Relaxed surfaces of Sb3BiSe6 (P21/m)

Miller indices refer to the conventional cell with roughly a = 11.7 Å, b = 4.0 Å, c = 12.0 Å, beta = 90.4°. A slab's termination, or an adsorbate's site, needn't be the most stable one. Unless it was free, the lattice is the bulk crystal's, which may come from another functional.

A (10-2) slab with CO added as an adsorbate (8 Bi, 1 C, 1 O, 24 Sb and 48 Se atoms), relaxed in r2SCAN+rVV10 with the first 40 atoms held:
82
Lattice="8.0505 0 0 0 26.1434 0 0 0 24.8256" pbc="T T F"
Se 1.006 10.943 6.282
Se 5.032 10.943 6.282
Sb 3.019 24.565 6.799
Sb 7.044 24.565 6.799
Se 1.006 0.151 6.902
Se 5.032 0.151 6.902
Se 1.006 21.968 7.049
Se 5.032 21.968 7.049
Sb 3.019 19.767 7.107
Sb 7.044 19.767 7.107
Se 1.006 17.822 7.238
Se 5.032 17.822 7.238
Se 3.019 6.632 7.283
Se 7.044 6.632 7.283
Se 1.006 3.488 7.806
Se 5.032 3.488 7.806
Sb 1.006 12.886 7.877
Sb 5.032 12.886 7.877
Bi 3.019 9.46 8.033
Bi 7.044 9.46 8.033
Bi 1.006 5.985 9.119
Bi 5.032 5.985 9.119
Sb 3.019 2.374 9.316
Sb 7.044 2.374 9.316
Se 3.019 24.237 9.387
Se 7.044 24.237 9.387
Se 3.019 12.073 9.477
Se 7.044 12.073 9.477
Se 3.019 15.665 9.495
Se 7.044 15.665 9.495
Sb 1.006 22.262 9.625
Sb 5.032 22.262 9.625
Se 3.019 20.04 9.665
Se 7.044 20.04 9.665
Se 1.006 8.967 9.932
Se 5.032 8.967 9.932
Sb 1.006 17.387 9.866
Sb 5.032 17.387 9.866
Se 3.019 4.389 10.963
Se 7.044 4.389 10.963
Se 1.006 1.158 11.359
Se 5.032 1.159 11.359
Se 3.017 22.713 12.392
Se 7.042 22.714 12.393
Sb 3.02 14.3 12.46
Sb 7.045 14.298 12.46
Sb 3.02 9.422 12.7
Sb 7.046 9.421 12.7
Se 1.01 11.644 12.66
Se 5.033 11.642 12.66
Se 1.007 16.02 12.831
Se 5.034 16.021 12.83
Se 1.008 7.447 12.939
Se 5.034 7.448 12.938
Se 1.004 19.609 12.851
Se 5.03 19.61 12.851
Sb 1.006 3.171 13.009
Sb 5.032 3.171 13.01
Bi 3.018 25.699 13.197
Bi 7.043 25.7 13.198
Bi 1.004 22.222 14.292
Bi 5.029 22.222 14.293
Se 3.019 2.05 14.515
Se 7.044 2.051 14.517
Sb 3.016 18.796 14.451
Sb 7.042 18.796 14.452
Se 1.006 25.053 15.034
Se 5.03 25.054 15.034
Se 3.022 13.863 15.087
Se 7.047 13.861 15.086
Sb 1.01 11.916 15.217
Sb 5.035 11.918 15.218
Se 3.021 9.715 15.277
Se 7.047 9.716 15.276
Se 3.021 5.391 15.423
Se 7.046 5.39 15.429
Sb 1.009 7.118 15.526
Sb 5.035 7.118 15.526
Se 3.016 20.739 16.045
Se 7.042 20.741 16.045
O 0.882 1.932 20.302
C 1.286 1.109 20.956

A (10-2) slab (8 Bi, 24 Sb and 48 Se atoms), relaxed in HSE06+D4 with the first 40 atoms held:
80
Lattice="8.0505 0 0 0 26.1434 0 0 0 24.8256" pbc="T T F"
Se 1.006 10.943 6.282
Se 5.032 10.943 6.282
Sb 3.019 24.565 6.799
Sb 7.044 24.565 6.799
Se 1.006 0.151 6.902
Se 5.032 0.151 6.902
Se 1.006 21.968 7.049
Se 5.032 21.968 7.049
Sb 3.019 19.767 7.107
Sb 7.044 19.767 7.107
Se 1.006 17.822 7.238
Se 5.032 17.822 7.238
Se 3.019 6.632 7.283
Se 7.044 6.632 7.283
Se 1.006 3.488 7.806
Se 5.032 3.488 7.806
Sb 1.006 12.886 7.877
Sb 5.032 12.886 7.877
Bi 3.019 9.46 8.033
Bi 7.044 9.46 8.033
Bi 1.006 5.985 9.119
Bi 5.032 5.985 9.119
Sb 3.019 2.374 9.316
Sb 7.044 2.374 9.316
Se 3.019 24.237 9.387
Se 7.044 24.237 9.387
Se 3.019 12.073 9.477
Se 7.044 12.073 9.477
Se 3.019 15.665 9.495
Se 7.044 15.665 9.495
Sb 1.006 22.262 9.625
Sb 5.032 22.262 9.625
Se 3.019 20.04 9.665
Se 7.044 20.04 9.665
Se 1.006 8.967 9.932
Se 5.032 8.967 9.932
Sb 1.006 17.387 9.866
Sb 5.032 17.387 9.866
Se 3.019 4.389 10.963
Se 7.044 4.389 10.963
Se 1.006 1.173 11.276
Se 5.032 1.173 11.276
Se 3.019 22.682 12.29
Se 7.044 22.682 12.29
Sb 3.019 14.252 12.375
Sb 7.044 14.252 12.375
Se 1.006 11.606 12.537
Se 5.032 11.606 12.537
Sb 3.019 9.407 12.567
Sb 7.044 9.407 12.567
Se 1.006 19.624 12.647
Se 5.032 19.624 12.647
Se 1.006 7.457 12.78
Se 5.032 7.457 12.78
Se 1.006 15.952 12.774
Se 5.032 15.952 12.774
Sb 1.006 3.153 12.943
Sb 5.032 3.153 12.943
Bi 3.019 25.684 13.051
Bi 7.044 25.684 13.051
Sb 3.019 18.762 14.192
Sb 7.044 18.762 14.192
Bi 1.006 22.18 14.154
Bi 5.032 22.18 14.154
Se 3.019 1.996 14.397
Se 7.044 1.996 14.397
Se 1.006 25.024 14.855
Se 5.032 25.024 14.855
Se 3.019 13.766 14.979
Se 7.044 13.766 14.979
Se 3.019 9.649 15.132
Se 7.044 9.649 15.132
Sb 1.006 11.846 15.08
Sb 5.032 11.846 15.08
Se 3.019 5.356 15.163
Se 7.044 5.356 15.163
Sb 1.006 7.071 15.332
Sb 5.032 7.071 15.332
Se 3.019 20.639 15.844
Se 7.044 20.639 15.844
